Relaxed structures from a DFT study of the reaction Cl* + H* → HCl(g) (recombinative desorption) at neighbouring atoms of two dimers in one row (Si-Cl and Si-H) on otherwise clean Si(001)-2×1, strained by +3.0% in its plane

They can include metastable forms and reference structures, such as a clean host or a free molecule. Learned potentials proposed many of the starting structures, and made any amorphous part.

A slab (H32Si112), relaxed in r2SCAN+rVV10 with the first 64 atoms held:
144
Lattice="15.836 0 0 0 15.836 0 0 0 25" pbc="T T F"
H 1.98 0.826 6
H 5.939 0.826 6
H 9.898 0.826 6
H 13.857 0.826 6
H 1.98 3.134 6
H 5.939 3.134 6
H 9.898 3.134 6
H 13.857 3.134 6
H 1.98 4.785 6
H 5.939 4.785 6
H 9.898 4.785 6
H 13.857 4.785 6
H 1.98 7.093 6
H 5.939 7.093 6
H 9.898 7.093 6
H 13.857 7.093 6
H 1.98 8.743 6
H 5.939 8.743 6
H 9.898 8.743 6
H 13.857 8.743 6
H 1.98 11.052 6
H 5.939 11.052 6
H 9.898 11.052 6
H 13.857 11.052 6
H 1.98 12.703 6
H 5.939 12.703 6
H 9.898 12.703 6
H 13.857 12.703 6
H 1.98 15.011 6
H 5.939 15.011 6
H 9.898 15.011 6
H 13.857 15.011 6
Si 1.98 1.98 6.942
Si 5.939 1.98 6.942
Si 9.898 1.98 6.942
Si 13.857 1.98 6.942
Si 1.98 5.939 6.942
Si 5.939 5.939 6.942
Si 9.898 5.939 6.942
Si 13.857 5.939 6.942
Si 1.98 9.898 6.942
Si 5.939 9.898 6.942
Si 9.898 9.898 6.942
Si 13.857 9.898 6.942
Si 1.98 13.857 6.942
Si 5.939 13.857 6.942
Si 9.898 13.857 6.942
Si 13.857 13.857 6.942
Si 0 1.98 8.273
Si 3.959 1.98 8.273
Si 7.918 1.98 8.273
Si 11.877 1.98 8.273
Si 0 5.939 8.273
Si 3.959 5.939 8.273
Si 7.918 5.939 8.273
Si 11.877 5.939 8.273
Si 0 9.898 8.273
Si 3.959 9.898 8.273
Si 7.918 9.898 8.273
Si 11.877 9.898 8.273
Si 0 13.857 8.273
Si 3.959 13.857 8.273
Si 7.918 13.857 8.273
Si 11.877 13.857 8.273
Si 11.894 -0.001 9.6
Si 15.786 0 9.601
Si 3.994 3.959 9.596
Si 7.903 3.959 9.599
Si 11.921 3.959 9.605
Si 15.815 3.959 9.598
Si 3.974 7.92 9.603
Si 7.878 7.92 9.6
Si 11.894 7.919 9.6
Si 15.786 7.918 9.601
Si 4.01 11.877 9.589
Si 7.904 11.877 9.6
Si 11.921 11.877 9.603
Si 15.819 11.877 9.599
Si 3.974 15.834 9.603
Si 7.879 15.834 9.6
Si 1.992 3.959 10.837
Si 9.912 3.958 10.846
Si 1.956 7.928 10.839
Si 9.881 7.92 10.839
Si 2.009 11.877 10.819
Si 9.914 11.877 10.845
Si 1.956 15.826 10.839
Si 9.882 15.834 10.84
Si 5.949 3.96 11.007
Si 13.878 3.958 11.028
Si 5.924 7.929 11.019
Si 13.835 7.922 11.027
Si 5.956 11.876 11.013
Si 13.878 11.878 11.023
Si 5.924 15.825 11.019
Si 13.835 15.832 11.028
Si 1.96 1.981 12.117
Si 9.919 1.972 12.119
Si 1.959 5.938 12.117
Si 9.92 5.945 12.118
Si 1.985 9.909 12.111
Si 9.92 9.894 12.12
Si 1.985 13.845 12.111
Si 9.919 13.861 12.121
Si 5.94 1.978 12.38
Si 13.855 1.975 12.407
Si 5.94 5.94 12.382
Si 13.855 5.942 12.405
Si 5.919 9.908 12.406
Si 13.862 9.905 12.407
Si 5.919 13.845 12.404
Si 13.862 13.85 12.409
Si 0.11 1.876 13.615
Si 8.027 1.946 13.595
Si 3.851 1.993 13.587
Si 11.764 2.059 13.612
Si 3.85 5.926 13.588
Si 11.764 5.855 13.612
Si 0.11 6.04 13.615
Si 8.029 5.973 13.595
Si 0.123 9.824 13.615
Si 8.024 9.872 13.595
Si 3.831 10.024 13.636
Si 11.767 9.986 13.614
Si 3.832 13.728 13.635
Si 11.767 13.772 13.614
Si 0.124 13.931 13.614
Si 8.022 13.882 13.595
Si 8.989 3.959 14.302
Si 2.928 7.97 14.307
Si 1.025 11.877 14.323
Si 8.994 11.877 14.311
Si 2.934 15.784 14.308
Si 0.814 3.958 14.437
Si 11.075 7.921 14.483
Si 11.074 15.834 14.492
Si 3.103 3.959 14.648
Si 8.78 7.923 14.669
Si 8.778 15.831 14.669
Si 11.2 3.958 14.948
Si 0.709 7.934 14.953
Si 3.252 11.877 15.041
Si 11.207 11.879 14.958
Si 0.715 15.819 14.952
